Relaxed point defects in Cu7BiSc6O14 (R-3)

Each is one defect in a periodic cell, named by the atoms that it adds and removes. Nearby atoms may have rearranged, and its site needn't be the most stable one. Unless it was free, the lattice is the bulk crystal's, which may come from another functional.

Cu in place of one O atom (Bi4Cu29O55Sc24, charge +3), loosely relaxed in r2SCAN:
112
Lattice="0 10.0216 5.6952 8.679 -5.0108 5.6952 8.679 5.0108 -5.6952" pbc="T T T"
O 8.672 5.048 -3.837
Sc 9.869 3.575 -2.879
Sc 6.843 4.692 -2.821
Sc 9.298 6.778 -2.815
Bi 4.355 2.539 -2.637
Bi 13.018 2.522 -2.503
O 8.039 3.228 -1.856
O 10.536 5.369 -1.871
O 9.801 8.733 -1.904
O 10.851 2.086 -1.756
O 7.452 6.489 -1.841
O 5.033 4.597 -1.727
Cu 10.741 5.435 -0.074
Cu 8.681 0.077 -0.016
Cu 17.305 0.11 0.041
Cu 14.46 0.899 0.029
Cu 5.722 1.002 0.042
Cu 2.296 2.16 0.047
Cu 7.995 2.979 -0.043
Cu 7.278 6.63 -0.039
Cu 12.754 7.441 0.002
Cu 4.394 7.477 0.002
Cu 9.791 8.721 -0.046
Cu 6.904 9.631 0.011
Cu 9.322 11.749 -0.028
Cu 10.911 2.116 0.059
Cu 4.996 4.484 0.092
Cu 13.854 4.693 0.144
O 16.685 3.053 1.742
O 10.855 5.43 1.733
O 11.717 -0.975 1.791
O 8.657 0.015 1.824
O 14.25 1.087 1.825
O 7.914 2.922 1.781
O 2.019 5.424 1.76
O 7.216 6.661 1.777
O 13.169 7.432 1.823
O 4.323 7.52 1.843
O 9.901 8.583 1.785
O 6.828 9.676 1.828
O 9.326 11.795 1.789
O 6.302 12.934 1.813
O 3.093 -1.057 1.871
O 5.549 1.106 1.853
O 2.443 2.21 1.867
O 11.126 2.19 1.865
O 4.959 4.303 1.906
O 13.69 4.365 1.938
O 12.433 10.678 1.875
Bi 8.657 5.007 2.564
Sc 9.882 -1.425 2.761
Sc 6.808 -0.31 2.798
Sc 3.696 0.76 2.802
Sc 12.387 0.762 2.812
Sc 11.133 7.203 2.812
Sc 13.68 9.266 2.838
Sc 10.516 10.357 2.814
Sc 7.489 11.446 2.815
Sc 9.286 1.759 2.873
Sc 6.147 2.838 2.917
Sc 14.847 2.813 2.856
Sc 11.762 3.911 2.877
Sc 3.125 3.975 2.859
Sc 5.526 6.116 2.911
Sc 2.526 7.219 2.868
Sc 8.025 8.278 2.88
Sc 4.989 9.282 2.856
Sc 14.076 6 3.183
O 8.023 -1.787 3.804
O 10.528 0.321 3.836
O 0.617 6.821 3.839
O 9.332 6.868 3.821
O 14.972 7.763 3.829
O 11.832 8.922 3.819
O 8.703 10.019 3.842
O 10.878 -2.881 3.927
O 7.454 1.423 3.947
O 4.242 2.536 3.879
O 13.017 2.53 3.859
O 9.937 3.53 3.891
O 6.773 4.643 3.874
O 15.503 4.634 3.881
O 3.67 5.764 3.904
O 6.181 7.872 3.901
O 3.106 8.962 3.887
O 14.531 10.813 3.911
O 5.775 10.917 3.926
O 5.06 -0.377 4.007
O 12.269 5.74 3.95
Cu 8.029 -1.893 5.619
Cu 10.583 0.351 5.645
Cu 7.956 0.672 5.59
Cu 9.33 6.752 5.65
Cu 9.837 3.595 5.73
Cu 6.927 4.582 5.684
Cu 3.7 5.784 5.737
Cu 14.989 7.847 5.68
Cu 6.103 7.93 5.723
Cu 3.158 8.931 5.724
Cu 11.78 8.976 5.657
Cu 12.306 5.749 5.764
Cu 6.345 2.249 6.346
O 6.902 4.542 7.501
O 9.31 6.772 7.472
O 6.214 7.899 7.549
O 9.861 3.582 7.572
O 12.38 5.649 7.57
Bi 8.613 0.066 8.233
Sc 7.475 6.473 8.444
Sc 10.552 5.379 8.54
Sc 8.142 3.397 8.773
O 8.705 5.102 9.601

Cu in place of one O atom (Bi4Cu29O55Sc24, charge -1), loosely relaxed in r2SCAN:
112
Lattice="0 10.0216 5.6952 8.679 -5.0108 5.6952 8.679 5.0108 -5.6952" pbc="T T T"
O 8.678 5.028 -3.871
Sc 9.274 6.857 -2.965
Sc 6.839 4.688 -2.856
Sc 9.877 3.631 -2.787
Bi 13.036 2.512 -2.639
O 4.96 4.301 -1.895
O 7.448 6.463 -1.859
O 10.914 2.088 -1.752
O 8.019 3.27 -1.813
O 10.511 5.419 -1.849
O 10.067 8.411 -1.802
Bi 8.554 10.181 -1.537
Cu 5.457 1.156 -0.071
Cu 2.531 2.129 -0.067
Cu 4.943 4.245 -0.064
Cu 14.336 0.909 0.04
Cu 8.025 3.288 0.005
Cu 13.932 4.586 0.007
Cu 10.5 5.481 -0.019
Cu 7.43 6.478 -0.024
Cu 10.086 8.294 0.035
Cu 8.68 14.935 -0.017
Cu 10.984 2.008 0.051
Cu 9.465 12.302 0.14
Cu 6.351 9.553 0.156
O 11.522 -0.824 1.746
O 5.507 1.088 1.746
O 6.546 12.948 1.674
O 8.669 -0.004 1.812
O 11.135 2.129 1.843
O 2.469 2.18 1.757
O 16.636 3.148 1.789
O 8.036 3.201 1.816
O 13.612 4.222 1.778
O 4.93 4.321 1.756
O 10.593 5.4 1.813
O 1.976 5.461 1.832
O 7.376 6.53 1.812
O 4.368 7.535 1.837
O 13.016 7.504 1.806
O 9.924 8.576 1.834
O 12.413 10.633 1.821
O 3.025 -1.005 1.876
O 14.199 1.029 1.851
O 6.797 9.698 1.919
O 9.335 11.851 1.897
Sc 14.232 5.997 2.716
Sc 6.815 -0.282 2.778
Sc 3.673 0.798 2.836
Sc 9.267 1.759 2.831
Sc 6.129 2.848 2.754
Sc 14.841 2.822 2.799
Sc 11.804 3.903 2.783
Sc 3.062 3.987 2.762
Sc 5.524 6.08 2.812
Sc 2.518 7.181 2.81
Sc 11.199 7.188 2.839
Sc 8.051 8.28 2.842
Sc 13.708 9.23 2.814
Sc 10.532 10.36 2.808
Sc 9.863 -1.408 2.903
Sc 12.334 0.735 2.909
Sc 4.966 9.271 2.928
Sc 7.491 11.48 2.871
Bi 8.668 5.027 3.071
O 15.007 7.715 3.709
O 11.157 -2.864 3.8
O 8.001 -1.758 3.839
O 7.394 1.49 3.75
O 4.316 2.543 3.807
O 12.973 2.473 3.843
O 12.383 5.714 3.79
O 11.845 8.971 3.824
O 8.693 10.036 3.841
O 5.587 11.134 3.801
O 5.044 -0.421 3.879
O 10.466 0.352 3.9
O 10.085 3.379 3.891
O 6.512 4.574 3.896
O 3.7 5.743 3.859
O 6.213 7.829 3.87
O 3.148 8.986 3.913
O 14.464 10.843 3.931
O 14.966 4.498 4.036
O 9.409 7.104 3.955
O 0.832 7.311 4.018
Cu 15.198 7.857 5.539
Cu 12.397 5.436 5.603
Cu 11.632 9.153 5.626
Cu 7.964 -1.688 5.672
Cu 10.433 0.425 5.732
Cu 7.054 1.578 5.681
Cu 4.454 2.488 5.65
Cu 13.026 2.581 5.684
Cu 10.069 3.47 5.692
Cu 6.637 4.43 5.705
Cu 3.768 5.681 5.69
Cu 6.228 7.856 5.69
Cu 3.032 8.982 5.739
Cu 8.744 9.985 5.675
Cu 9.4 7.021 5.765
Cu 8.154 0.392 7.327
O 12.309 5.407 7.43
O 9.966 3.606 7.492
O 6.856 4.655 7.499
O 6.295 7.882 7.509
O 9.335 6.804 7.569
Bi 13.02 7.524 8.137
Sc 8.135 3.22 8.401
Sc 7.494 6.423 8.53
Sc 10.545 5.328 8.589
O 8.682 4.985 9.521

Cu in place of one O atom (Bi4Cu29O55Sc24, charge -3), loosely relaxed in r2SCAN:
112
Lattice="0 10.0216 5.6952 8.679 -5.0108 5.6952 8.679 5.0108 -5.6952" pbc="T T T"
O 8.691 5.001 -3.819
Sc 9.875 3.619 -2.835
Sc 6.861 4.717 -2.8
Sc 9.265 6.879 -2.814
Bi 13.039 2.551 -2.435
O 4.961 4.334 -1.851
O 10.844 2.073 -1.755
O 8.045 3.252 -1.784
O 10.511 5.352 -1.775
O 10.019 8.474 -1.807
O 7.425 6.417 -1.732
Cu 5.43 1.113 -0.053
Cu 17.303 0.04 0.045
Cu 10.916 2.054 0.044
Cu 2.565 2.174 0.012
Cu 8.115 3.402 0.033
Cu 4.91 4.338 -0.025
Cu 4.344 7.457 0.037
Cu 9.919 8.531 -0.019
Cu 9.316 11.955 0.042
Cu 14.413 0.872 0.09
Cu 10.364 5.386 0.057
Cu 7.443 6.391 0.088
Cu 6.666 9.617 0.079
Cu 14.538 4.916 0.206
O 11.571 -0.856 1.716
O 16.532 2.74 1.746
O 8.683 -0.034 1.776
O 5.434 1.078 1.758
O 2.479 2.163 1.844
O 11.153 2.173 1.831
O 4.95 4.319 1.791
O 2.328 5.505 1.77
O 12.967 7.524 1.848
O 9.886 8.612 1.796
O 9.307 11.824 1.848
O 6.527 12.961 1.751
O 3.084 -1.033 1.936
O 14.201 1.008 1.888
O 8.075 3.332 1.854
O 13.521 4.225 1.867
O 10.504 5.374 1.892
O 7.414 6.47 1.921
O 4.395 7.556 1.871
O 6.827 9.7 1.893
O 12.432 10.727 1.887
Sc 6.766 -0.303 2.717
Sc 6.108 2.868 2.721
Sc 9.306 1.793 2.774
Sc 5.511 6.073 2.825
Sc 11.139 7.206 2.795
Sc 8.048 8.273 2.832
Sc 13.686 9.255 2.84
Sc 10.524 10.375 2.774
Sc 9.874 -1.417 2.857
Sc 12.364 0.746 2.88
Sc 3.679 0.784 2.945
Sc 14.839 2.856 2.879
Sc 11.77 3.897 2.884
Sc 3.027 3.999 2.899
Sc 2.49 7.189 2.889
Sc 4.982 9.265 2.917
Sc 7.501 11.478 2.884
Sc 14.138 5.968 2.962
Bi 8.693 4.987 3.288
O 7.398 1.477 3.519
O 8.013 -1.77 3.773
O 10.522 0.324 3.814
O 14.92 7.796 3.803
O 11.8 8.982 3.799
O 8.698 10.039 3.835
O 5.635 11.094 3.837
O 11.138 -2.836 3.867
O 4.348 2.542 3.866
O 12.96 2.455 3.899
O 6.476 4.554 3.944
O 12.26 5.746 3.87
O 3.75 5.778 3.941
O 6.225 7.848 3.894
O 5.092 -0.397 4.019
O 10.042 3.298 4.044
O 15.124 4.548 4
O 0.757 7.115 3.969
O 9.413 7.177 3.973
O 3.179 9 3.959
O 14.484 10.839 3.977
Cu 8.087 0.671 5.065
Cu 7.889 -1.907 5.627
Cu 15.123 7.897 5.624
Cu 11.631 9.079 5.602
Cu 10.676 0.451 5.656
Cu 4.405 2.515 5.704
Cu 12.348 5.577 5.671
Cu 6.141 7.819 5.717
Cu 8.78 10 5.656
Cu 6.576 4.618 5.755
Cu 3.825 5.792 5.754
Cu 9.408 7.068 5.776
Cu 3.174 9.006 5.789
Cu 9.295 2.719 5.885
Cu 6.796 2.244 6.288
Bi 8.262 0.447 7.491
O 6.831 4.717 7.549
O 12.343 5.439 7.475
O 6.185 7.853 7.545
O 9.975 3.654 7.574
O 9.35 6.785 7.563
Bi 13.029 7.532 8.248
Sc 7.491 6.446 8.542
Sc 10.561 5.317 8.586
Sc 8.174 3.293 8.654
O 8.71 5.093 9.6

Cu in place of one O atom (Bi4Cu29O55Sc24, charge +2, atomic moments summing to 0.8 μB), loosely relaxed in r2SCAN:
112
Lattice="0 10.0216 5.6952 8.679 -5.0108 5.6952 8.679 5.0108 -5.6952" pbc="T T T"
O 8.675 5.041 -3.845
Sc 9.872 3.583 -2.882
Bi 4.355 2.533 -2.83
Sc 6.848 4.693 -2.819
Sc 9.304 6.785 -2.827
Bi 13.024 2.525 -2.51
O 8.046 3.241 -1.854
O 10.531 5.368 -1.86
O 9.895 8.641 -1.893
O 10.854 2.079 -1.779
O 5.011 4.498 -1.761
O 7.456 6.477 -1.826
Cu 9.912 8.638 -0.058
Cu 17.305 0.036 0.027
Cu 8.689 0.058 -0.035
Cu 5.668 1.019 0.03
Cu 10.923 2.046 0.03
Cu 2.361 2.14 0.034
Cu 8.001 3.103 -0.041
Cu 10.644 5.463 -0.048
Cu 7.346 6.58 -0.011
Cu 4.35 7.515 0.026
Cu 12.737 7.479 -0.019
Cu 6.824 9.656 0.036
Cu 9.257 11.858 -0.028
Cu 14.408 0.878 0.06
Cu 4.995 4.399 0.058
Cu 13.869 4.69 0.141
O 11.656 -0.919 1.757
O 8.662 -0.006 1.798
O 5.545 1.091 1.841
O 11.155 2.171 1.83
O 7.956 3.032 1.778
O 16.66 3.038 1.759
O 2.049 5.441 1.756
O 10.751 5.416 1.761
O 7.279 6.607 1.805
O 13.116 7.459 1.817
O 9.902 8.591 1.774
O 9.311 11.81 1.787
O 6.385 12.946 1.774
O 3.09 -1.049 1.875
O 14.238 1.074 1.858
O 2.456 2.185 1.85
O 4.971 4.296 1.876
O 13.663 4.338 1.932
O 4.334 7.523 1.863
O 6.816 9.686 1.852
O 12.436 10.69 1.86
Sc 9.88 -1.42 2.798
Sc 6.822 -0.301 2.808
Sc 3.698 0.759 2.823
Sc 12.379 0.753 2.845
Sc 9.292 1.748 2.802
Sc 11.77 3.899 2.836
Sc 3.124 3.962 2.836
Bi 8.663 5.01 2.793
Sc 11.139 7.214 2.794
Sc 13.677 9.282 2.844
Sc 10.517 10.369 2.779
Sc 7.492 11.458 2.836
Sc 6.157 2.822 2.889
Sc 14.843 2.816 2.875
Sc 5.529 6.102 2.883
Sc 2.521 7.211 2.889
Sc 8.031 8.285 2.863
Sc 4.99 9.27 2.892
Sc 14.076 5.996 3.163
O 8.032 -1.767 3.826
O 10.514 0.332 3.837
O 0.624 6.897 3.847
O 14.961 7.772 3.806
O 11.819 8.943 3.799
O 8.705 10.031 3.825
O 10.961 -2.875 3.91
O 7.486 1.424 3.852
O 4.261 2.533 3.858
O 13.002 2.517 3.876
O 10.005 3.432 3.91
O 6.661 4.603 3.923
O 15.425 4.62 3.911
O 12.256 5.732 3.919
O 3.682 5.752 3.892
O 9.372 6.984 3.871
O 6.202 7.858 3.907
O 3.116 8.961 3.905
O 14.507 10.832 3.944
O 5.726 10.977 3.909
O 5.069 -0.383 4.003
Cu 8.022 -1.81 5.645
Cu 10.56 0.398 5.643
Cu 8.005 0.888 5.609
Cu 15.053 7.86 5.648
Cu 11.71 9.023 5.627
Cu 9.916 3.473 5.74
Cu 6.789 4.541 5.728
Cu 12.291 5.656 5.728
Cu 3.709 5.773 5.724
Cu 9.388 6.869 5.688
Cu 6.163 7.901 5.734
Cu 3.161 8.935 5.734
Cu 6.282 2.131 6.468
O 6.873 4.625 7.532
O 12.358 5.549 7.53
O 9.321 6.782 7.508
O 9.894 3.587 7.567
O 6.23 7.894 7.56
Bi 8.624 0.06 8.271
Sc 7.478 6.477 8.484
Sc 10.553 5.367 8.559
Sc 8.129 3.387 8.687
O 8.704 5.074 9.588

Cu in place of one O atom (Bi4Cu29O55Sc24, charge -2, atomic moments summing to 0.8 μB), loosely relaxed in r2SCAN:
112
Lattice="0 10.0216 5.6952 8.679 -5.0108 5.6952 8.679 5.0108 -5.6952" pbc="T T T"
O 8.679 5.025 -3.821
Sc 9.87 3.623 -2.85
Sc 6.852 4.711 -2.795
Sc 9.273 6.874 -2.802
Bi 13.031 2.549 -2.448
O 10.841 2.082 -1.767
O 8.049 3.259 -1.789
O 4.956 4.347 -1.84
O 10.51 5.362 -1.784
O 10.012 8.491 -1.818
O 7.427 6.428 -1.742
Cu 5.443 1.118 -0.053
Cu 17.294 0.047 0.042
Cu 10.918 2.048 0.034
Cu 2.548 2.165 0.01
Cu 8.11 3.397 0.029
Cu 4.912 4.337 -0.014
Cu 10.369 5.386 0.048
Cu 4.338 7.471 0.039
Cu 9.906 8.556 -0.026
Cu 9.273 11.938 0.029
Cu 14.411 0.882 0.087
Cu 7.44 6.39 0.081
Cu 6.72 9.64 0.067
Cu 14.396 4.906 0.184
O 11.57 -0.856 1.719
O 8.685 -0.035 1.768
O 5.453 1.092 1.761
O 2.476 2.174 1.843
O 11.167 2.177 1.819
O 16.532 2.824 1.758
O 4.949 4.309 1.806
O 2.269 5.517 1.781
O 9.884 8.616 1.79
O 9.298 11.831 1.838
O 6.511 12.965 1.757
O 3.086 -1.023 1.928
O 14.21 1.024 1.888
O 8.066 3.307 1.85
O 13.567 4.263 1.869
O 10.517 5.373 1.881
O 7.409 6.468 1.912
O 4.384 7.543 1.874
O 12.983 7.524 1.853
O 6.824 9.705 1.885
O 12.435 10.734 1.883
Sc 6.776 -0.3 2.695
Sc 9.307 1.786 2.744
Sc 6.126 2.858 2.75
Sc 5.52 6.071 2.83
Sc 11.136 7.215 2.784
Sc 8.043 8.274 2.828
Sc 13.676 9.266 2.844
Sc 10.521 10.381 2.768
Sc 9.873 -1.417 2.859
Sc 12.368 0.747 2.871
Sc 3.679 0.789 2.927
Sc 14.832 2.855 2.91
Sc 11.774 3.903 2.863
Sc 3.042 3.992 2.904
Sc 2.496 7.2 2.921
Sc 4.981 9.264 2.905
Sc 7.495 11.482 2.884
Sc 14.136 5.988 3.006
Bi 8.686 4.997 3.261
O 7.427 1.453 3.577
O 8.001 -1.766 3.78
O 10.52 0.333 3.814
O 14.909 7.806 3.818
O 11.794 8.983 3.797
O 8.697 10.041 3.826
O 5.63 11.086 3.835
O 11.117 -2.848 3.865
O 4.346 2.54 3.876
O 12.959 2.472 3.897
O 12.256 5.746 3.868
O 3.747 5.772 3.935
O 0.729 7.065 3.948
O 6.217 7.85 3.887
O 5.109 -0.38 4
O 10.042 3.292 4.016
O 6.491 4.545 3.956
O 15.178 4.565 3.984
O 9.41 7.167 3.961
O 3.162 9.003 3.951
O 14.484 10.849 3.971
Cu 8.131 0.632 5.132
Cu 7.884 -1.915 5.625
Cu 10.701 0.481 5.649
Cu 15.121 7.897 5.632
Cu 11.628 9.076 5.602
Cu 8.786 10.004 5.648
Cu 4.422 2.516 5.715
Cu 12.317 5.584 5.67
Cu 3.82 5.79 5.75
Cu 6.114 7.839 5.706
Cu 6.629 4.516 5.763
Cu 9.405 7.048 5.765
Cu 3.173 9.017 5.782
Cu 9.351 2.794 5.86
Cu 6.842 2.133 6.402
O 12.327 5.44 7.471
O 6.183 7.855 7.534
Bi 8.386 0.321 7.567
O 9.935 3.623 7.572
O 6.838 4.689 7.553
O 9.34 6.787 7.557
Bi 13.027 7.538 8.266
Sc 7.48 6.446 8.52
Sc 10.546 5.318 8.569
Sc 8.152 3.299 8.689
O 8.704 5.092 9.6

Cu in place of one O atom (Bi4Cu29O55Sc24, charge -4, atomic moments summing to 0.8 μB), loosely relaxed in r2SCAN:
112
Lattice="0 10.0216 5.6952 8.679 -5.0108 5.6952 8.679 5.0108 -5.6952" pbc="T T T"
Cu 8.643 5.034 -5.648
O 8.689 4.985 -3.816
Sc 9.876 3.619 -2.829
Sc 6.857 4.718 -2.803
Sc 9.256 6.871 -2.817
Bi 13.045 2.547 -2.435
O 10.837 2.072 -1.757
O 8.038 3.25 -1.781
O 4.961 4.335 -1.84
O 10.503 5.352 -1.768
O 10.014 8.461 -1.803
O 7.412 6.41 -1.73
Cu 5.445 1.121 -0.049
Cu 10.918 2.049 0.042
Cu 2.522 2.2 -0.001
Cu 8.105 3.398 0.04
Cu 4.907 4.334 -0.013
Cu 4.343 7.511 0.046
Cu 9.917 8.527 -0.015
Cu 9.3 11.966 0.021
Cu 14.398 0.872 0.095
Cu 10.36 5.387 0.065
Cu 7.436 6.388 0.088
Cu 6.657 9.649 0.059
Cu 14.553 4.904 0.199
O 11.574 -0.848 1.719
O 16.497 2.664 1.73
O 6.525 12.966 1.738
O 8.682 -0.035 1.766
O 5.442 1.093 1.766
O 2.45 2.165 1.828
O 11.155 2.168 1.829
O 4.964 4.298 1.801
O 2.4 5.531 1.752
O 9.88 8.615 1.801
O 9.305 11.832 1.832
O 3.075 -1.032 1.934
O 14.183 0.996 1.893
O 8.068 3.326 1.866
O 13.509 4.217 1.855
O 10.498 5.377 1.901
O 7.421 6.485 1.916
O 12.91 7.51 1.906
O 4.402 7.586 1.876
O 6.82 9.716 1.878
O 12.429 10.737 1.884
Sc 6.762 -0.301 2.718
Sc 9.871 -1.414 2.848
Sc 9.302 1.795 2.768
Sc 6.099 2.871 2.826
Sc 5.51 6.075 2.809
Sc 11.134 7.206 2.826
Sc 8.04 8.28 2.826
Sc 13.698 9.245 2.795
Sc 10.526 10.375 2.768
Sc 12.356 0.747 2.896
Sc 3.672 0.794 2.94
Sc 14.824 2.858 2.869
Sc 11.765 3.904 2.88
Sc 3.024 3.995 2.896
Sc 14.135 5.977 2.919
Sc 2.496 7.2 2.883
Sc 4.988 9.272 2.934
Sc 7.502 11.486 2.871
Bi 8.671 4.991 3.304
O 7.421 1.45 3.535
O 8.022 -1.766 3.764
O 10.52 0.318 3.81
O 4.291 2.544 3.846
O 14.929 7.795 3.784
O 11.792 9.011 3.808
O 8.691 10.051 3.827
O 5.64 11.108 3.838
O 11.139 -2.829 3.858
O 12.956 2.459 3.907
O 6.489 4.624 3.917
O 12.26 5.728 3.887
O 3.752 5.784 3.94
O 0.752 7.123 3.947
O 6.226 7.86 3.896
O 5.087 -0.393 4.012
O 10.045 3.292 4.037
O 15.118 4.553 3.981
O 9.383 7.195 3.99
O 3.178 9.007 3.963
O 14.464 10.842 3.986
Cu 8.138 0.612 5.071
Cu 7.886 -1.905 5.625
Cu 15.124 7.899 5.608
Cu 11.634 9.117 5.607
Cu 8.778 10.002 5.648
Cu 10.682 0.439 5.655
Cu 4.564 2.581 5.726
Cu 12.361 5.554 5.686
Cu 6.142 7.82 5.72
Cu 6.502 4.478 5.768
Cu 3.843 5.78 5.753
Cu 9.401 7.1 5.792
Cu 3.168 9.011 5.791
Cu 9.318 2.684 5.869
Cu 6.853 2.154 6.289
Bi 8.318 0.375 7.508
O 12.348 5.447 7.491
O 9.991 3.663 7.555
O 6.854 4.76 7.575
O 9.353 6.788 7.572
O 6.182 7.854 7.55
Bi 13.024 7.544 8.244
Sc 8.167 3.293 8.596
Sc 10.555 5.318 8.587
Sc 7.488 6.435 8.558
O 8.72 5.081 9.605

Cu in place of one Sc atom (Bi4Cu29O56Sc23, charge -2), loosely relaxed in r2SCAN:
112
Lattice="0 10.0216 5.6952 8.679 -5.0108 5.6952 8.679 5.0108 -5.6952" pbc="T T T"
O 8.695 5.053 -3.886
Sc 9.814 3.566 -2.839
Sc 6.881 4.68 -2.829
Sc 9.322 6.755 -2.843
O 7.463 6.517 -1.852
O 10.995 2.117 -1.772
O 5.029 4.477 -1.78
O 10.561 5.379 -1.847
O 10.04 8.474 -1.795
O 8.119 3.505 -1.732
Cu 5.585 0.951 0.029
Cu 14.318 1 0.026
Cu 2.399 2.113 0.02
Cu 11.065 2.129 0.041
Cu 8.056 3.259 0.037
Cu 4.992 4.393 0.037
Cu 13.63 4.397 0.01
Cu 10.638 5.404 -0.034
Cu 7.367 6.533 -0.034
Cu 4.376 7.509 -0.01
Cu 12.998 7.527 0.008
Cu 9.983 8.521 0.026
Cu 6.642 9.509 -0.041
Cu 9.404 11.951 -0.001
O 6.713 9.481 1.748
O 2.965 -0.897 1.778
O 11.649 -0.922 1.787
O 5.564 1.058 1.848
O 14.231 1.077 1.838
O 2.487 2.186 1.838
O 7.995 3.009 1.83
O 16.685 3.036 1.766
O 13.638 4.295 1.823
O 2.061 5.4 1.779
O 10.717 5.411 1.787
O 7.307 6.53 1.79
O 4.316 7.47 1.825
O 13.006 7.529 1.839
O 9.882 8.576 1.835
O 12.328 10.518 1.791
O 9.471 11.856 1.789
O 6.439 12.98 1.795
O 8.687 -0.009 1.858
O 11.158 2.168 1.853
O 4.979 4.262 1.85
Sc 9.923 -1.445 2.848
Sc 6.853 -0.333 2.842
Sc 12.393 0.728 2.836
Sc 3.695 0.754 2.842
Sc 14.846 2.824 2.819
Sc 11.82 3.927 2.849
Sc 5.529 6.083 2.842
Sc 14.195 6.105 2.84
Sc 2.503 7.194 2.843
Sc 11.161 7.216 2.85
Sc 7.994 8.333 2.829
Sc 4.994 9.257 2.829
Cu 7.658 11.377 2.815
Bi 4.517 12.461 2.823
Sc 9.324 1.735 2.858
Sc 6.17 2.811 2.855
Sc 3.148 3.929 2.852
Bi 8.67 5.025 2.865
Sc 13.631 9.274 2.88
Sc 10.427 10.371 2.855
O 8.049 -1.78 3.846
O 13.026 2.508 3.85
O 15.311 4.626 3.845
O 12.369 5.744 3.84
O 3.089 8.934 3.842
O 10.989 -2.918 3.9
O 5.008 -0.558 3.89
O 10.551 0.328 3.857
O 7.459 1.425 3.862
O 4.334 2.504 3.87
O 10.067 3.42 3.924
O 6.615 4.598 3.925
O 3.687 5.73 3.857
O 0.654 6.972 3.879
O 9.349 6.968 3.899
O 6.179 7.809 3.857
O 14.866 7.854 3.866
O 11.787 8.954 3.857
O 8.712 9.926 3.91
O 5.625 10.887 3.925
O 14.372 10.98 3.902
Cu 8.686 -4.977 5.677
Cu 8.041 -1.892 5.652
Cu 10.669 0.364 5.662
Cu 7.35 1.511 5.666
Cu 9.998 3.501 5.737
Cu 6.706 4.627 5.741
Cu 3.644 5.6 5.67
Cu 12.358 5.617 5.65
Cu 9.314 6.923 5.719
Cu 6.314 7.886 5.66
Cu 14.987 7.975 5.684
Cu 3.01 9.021 5.655
Cu 11.68 9.025 5.669
Cu 8.69 9.937 5.723
O 7.285 1.596 7.476
O 9.883 3.569 7.543
O 12.333 5.519 7.462
O 9.317 6.785 7.532
O 6.405 7.919 7.474
O 6.806 4.683 7.552
Bi 8.674 0.005 8.504
Sc 8.028 3.272 8.55
Sc 10.533 5.347 8.546
Sc 7.483 6.449 8.542
Bi 4.297 7.512 8.476
O 8.674 5.018 9.542

Cu in place of one Sc atom (Bi4Cu29O56Sc23, charge -1, atomic moments summing to 1 μB), loosely relaxed in r2SCAN:
112
Lattice="0 10.0216 5.6952 8.679 -5.0108 5.6952 8.679 5.0108 -5.6952" pbc="T T T"
O 8.687 5.042 -3.852
Sc 9.826 3.588 -2.811
Sc 6.891 4.676 -2.767
Sc 9.314 6.767 -2.814
O 9.974 8.565 -1.866
O 11.005 2.106 -1.822
O 4.993 4.386 -1.828
O 10.559 5.393 -1.801
O 7.463 6.491 -1.782
O 8.15 3.506 -1.674
Cu 5.662 0.996 -0.053
Cu 6.732 9.573 -0.095
Cu 14.349 1.015 0.046
Cu 2.452 2.106 0.005
Cu 11.107 2.103 -0.009
Cu 4.955 4.326 -0.009
Cu 13.711 4.347 0.001
Cu 10.451 5.384 0.03
Cu 7.498 6.397 0.048
Cu 9.951 8.604 -0.041
Cu 9.181 11.823 0.025
Cu 8.171 3.437 0.122
O 6.717 9.455 1.696
O 2.938 -0.894 1.798
O 11.618 -0.901 1.768
O 8.695 0.002 1.815
O 5.567 1.066 1.783
O 11.177 2.149 1.805
O 2.479 2.181 1.837
O 16.649 2.945 1.758
O 4.967 4.264 1.807
O 13.653 4.279 1.821
O 2.162 5.447 1.773
O 4.312 7.472 1.837
O 13.006 7.539 1.836
O 9.887 8.604 1.777
O 12.314 10.52 1.815
O 14.254 1.045 1.862
O 8.079 3.214 1.928
O 10.533 5.377 1.87
O 7.428 6.402 1.889
O 9.264 11.824 1.851
O 6.57 12.888 1.858
Sc 6.856 -0.323 2.813
Sc 12.394 0.73 2.836
Sc 9.34 1.751 2.825
Sc 6.177 2.833 2.795
Sc 11.806 3.916 2.794
Sc 5.533 6.064 2.813
Sc 14.198 6.102 2.841
Sc 11.145 7.214 2.793
Sc 8.011 8.299 2.76
Sc 5.004 9.24 2.806
Sc 10.428 10.364 2.837
Sc 9.92 -1.439 2.869
Sc 3.696 0.757 2.851
Sc 14.859 2.809 2.861
Sc 3.149 3.937 2.856
Sc 2.513 7.181 2.93
Sc 13.621 9.268 2.926
Cu 7.53 11.439 2.863
Bi 8.678 5.021 3.249
O 8.048 -1.77 3.843
O 7.457 1.441 3.816
O 13.022 2.503 3.848
O 15.416 4.651 3.785
O 12.353 5.732 3.804
O 6.2 7.814 3.828
O 11.742 8.961 3.849
O 8.59 10.045 3.822
O 5.74 10.972 3.817
O 11.079 -2.913 3.876
O 5.028 -0.552 3.878
O 10.548 0.334 3.855
O 4.346 2.499 3.852
O 3.714 5.72 3.889
O 0.608 6.864 3.886
O 9.392 7.149 3.933
O 14.86 7.84 3.916
O 3.123 8.958 3.873
O 14.365 10.995 3.919
O 10.163 3.315 3.962
O 6.477 4.567 3.959
Cu 7.97 -1.963 5.646
Cu 7.295 1.605 5.621
Cu 12.341 5.54 5.615
Cu 6.316 7.891 5.639
Cu 8.68 -4.973 5.706
Cu 10.772 0.449 5.656
Cu 12.955 2.476 5.688
Cu 4.375 2.559 5.692
Cu 3.707 5.557 5.7
Cu 9.365 7.051 5.744
Cu 15.13 7.817 5.731
Cu 11.588 9.041 5.655
Cu 3.028 9.102 5.681
Cu 8.61 10.004 5.663
Cu 10.078 3.368 5.774
Cu 6.537 4.595 5.774
O 7.223 1.687 7.435
O 12.316 5.452 7.431
O 9.328 6.785 7.547
O 6.423 7.913 7.454
O 9.889 3.533 7.582
O 6.784 4.679 7.579
Bi 8.677 0.013 8.269
Bi 13.133 7.462 8.37
Sc 10.535 5.329 8.544
Sc 7.483 6.444 8.545
Bi 4.323 7.523 8.462
Sc 8.021 3.267 8.579
O 8.684 5.02 9.564
